Relaxed structures: Pm-3m TbHg(110) on Fm-3m TaN(100)

3 cells of TbHg(110) on 6 of TaN(100), with [1-11] along [011]; the film is strained by +2.9% and −3.0% in the plane and +0.0% along its normal. The learned potential PET-MAD placed the film on the substrate, for up to three pairs of terminations. DFT then relaxed up to 6 Å on each side of the interface, with the rest of the substrate held and the rest of the film rigid, and the same atoms of each slab alone.

The interface (15 Hg, 36 N, 36 Ta and 15 Tb atoms), relaxed in r2SCAN+rVV10:
102
Lattice="6.2063 0 0 0 9.3095 0 0 0 38.4" pbc="T T F"
N 2.826 3.003 7.029
N 5.929 3.003 7.029
N 2.826 6.106 7.029
N 5.929 6.106 7.029
N 2.826 9.209 7.029
N 5.929 9.209 7.029
Ta 1.272 1.448 7.391
Ta 4.376 1.448 7.391
Ta 1.272 4.551 7.391
Ta 4.376 4.551 7.391
Ta 1.272 7.654 7.391
Ta 4.376 7.654 7.391
Ta 2.865 3.025 9.316
Ta 5.969 3.025 9.316
Ta 2.865 6.128 9.316
Ta 5.969 6.128 9.316
Ta 2.865 9.231 9.316
Ta 5.969 9.231 9.316
N 1.314 1.476 9.567
N 4.418 1.476 9.567
N 1.314 4.58 9.567
N 4.418 4.58 9.567
N 1.314 7.683 9.567
N 4.418 7.683 9.567
N 2.802 3.011 11.571
N 5.905 3.011 11.571
N 2.802 6.114 11.571
N 5.905 6.114 11.571
N 2.802 9.217 11.571
N 5.905 9.217 11.571
Ta 1.259 1.462 11.782
Ta 4.362 1.462 11.782
Ta 1.259 4.565 11.782
Ta 4.362 4.565 11.782
Ta 1.259 7.668 11.782
Ta 4.362 7.668 11.782
Ta 2.98 0.005 13.764
Ta 3.052 2.995 13.774
Ta 5.887 3.059 13.788
Ta 2.767 6.123 13.824
Ta 6.151 6.152 13.784
Ta 6.075 9.213 13.774
N 1.378 4.428 13.935
N 4.463 7.627 13.931
N 1.361 1.533 14.016
N 4.459 4.712 14.032
N 4.548 1.417 14.054
N 1.428 7.792 14.079
N 2.95 3.013 16.021
N 5.962 3.107 16.027
N 6.145 6.107 16.015
N 2.987 9.307 16.026
N 5.931 9.267 16.041
Ta 1.383 4.487 16.134
N 2.787 6.193 16.067
Ta 4.491 7.584 16.109
Ta 1.334 1.489 16.277
Ta 4.509 1.565 16.308
Ta 4.442 4.733 16.273
Ta 1.327 7.823 16.303
N 1.34 4.607 18.217
N 4.468 7.803 18.238
Ta 2.818 9.055 18.244
Ta 0.016 2.821 18.316
Ta 3.062 3.265 18.267
Ta 3.015 6.03 18.329
Ta 5.908 6.293 18.269
Ta 6.124 0.056 18.386
N 4.417 1.441 18.428
N 1.67 1.506 18.501
N 4.723 4.557 18.487
N 1.358 7.579 18.528
Tb 3.243 1.408 20.694
Tb 5.14 4.528 20.844
Tb 1.221 7.562 20.923
Hg 2.162 4.413 21.031
Hg 4.287 7.541 20.958
Hg 0.078 1.4 21.149
Hg 4.225 2.861 23.427
Tb 1.127 2.966 23.548
Tb 3.196 6.035 23.544
Tb 5.223 9.116 23.516
Hg 2.113 9.27 23.526
Hg 0.081 6.036 23.565
Hg 0.089 1.395 26.109
Tb 3.192 1.395 26.109
Hg 2.158 4.498 26.109
Tb 5.261 4.498 26.109
Tb 1.123 7.601 26.109
Hg 4.227 7.601 26.109
Tb 1.125 2.947 28.709
Hg 4.234 2.946 28.745
Hg 0.096 6.049 28.745
Tb 3.194 6.05 28.709
Hg 2.165 9.152 28.745
Tb 5.263 9.153 28.709
Hg 0.09 1.398 31.327
Tb 3.193 1.396 31.32
Hg 2.158 4.501 31.327
Tb 5.262 4.499 31.32
Tb 1.125 7.602 31.32
Hg 4.227 7.604 31.327

The strained slab of Pm-3m TbHg(110) alone (15 Hg and 15 Tb atoms), relaxed in r2SCAN+rVV10:
30
Lattice="6.2063 0 0 0 9.3095 0 0 0 24" pbc="T T F"
Tb 3.429 1.502 6.829
Tb 5.498 4.605 6.83
Tb 1.361 7.708 6.829
Hg 0.326 1.502 6.926
Hg 2.395 4.605 6.926
Hg 4.464 7.708 6.926
Hg 4.463 3.053 9.341
Hg 0.327 6.156 9.341
Hg 2.396 9.259 9.341
Tb 1.36 3.053 9.448
Tb 3.43 6.156 9.448
Tb 5.498 9.26 9.448
Hg 0.325 1.502 12.001
Tb 3.428 1.502 12.001
Hg 2.394 4.605 12.001
Tb 5.497 4.605 12.001
Tb 1.359 7.708 12.001
Hg 4.463 7.708 12.001
Tb 1.361 3.054 14.601
Hg 4.47 3.053 14.637
Hg 0.332 6.156 14.637
Tb 3.43 6.157 14.601
Hg 2.401 9.259 14.637
Tb 5.498 9.26 14.601
Hg 0.325 1.505 17.219
Tb 3.429 1.502 17.212
Hg 2.394 4.608 17.219
Tb 5.498 4.606 17.212
Tb 1.36 7.709 17.212
Hg 4.463 7.711 17.219
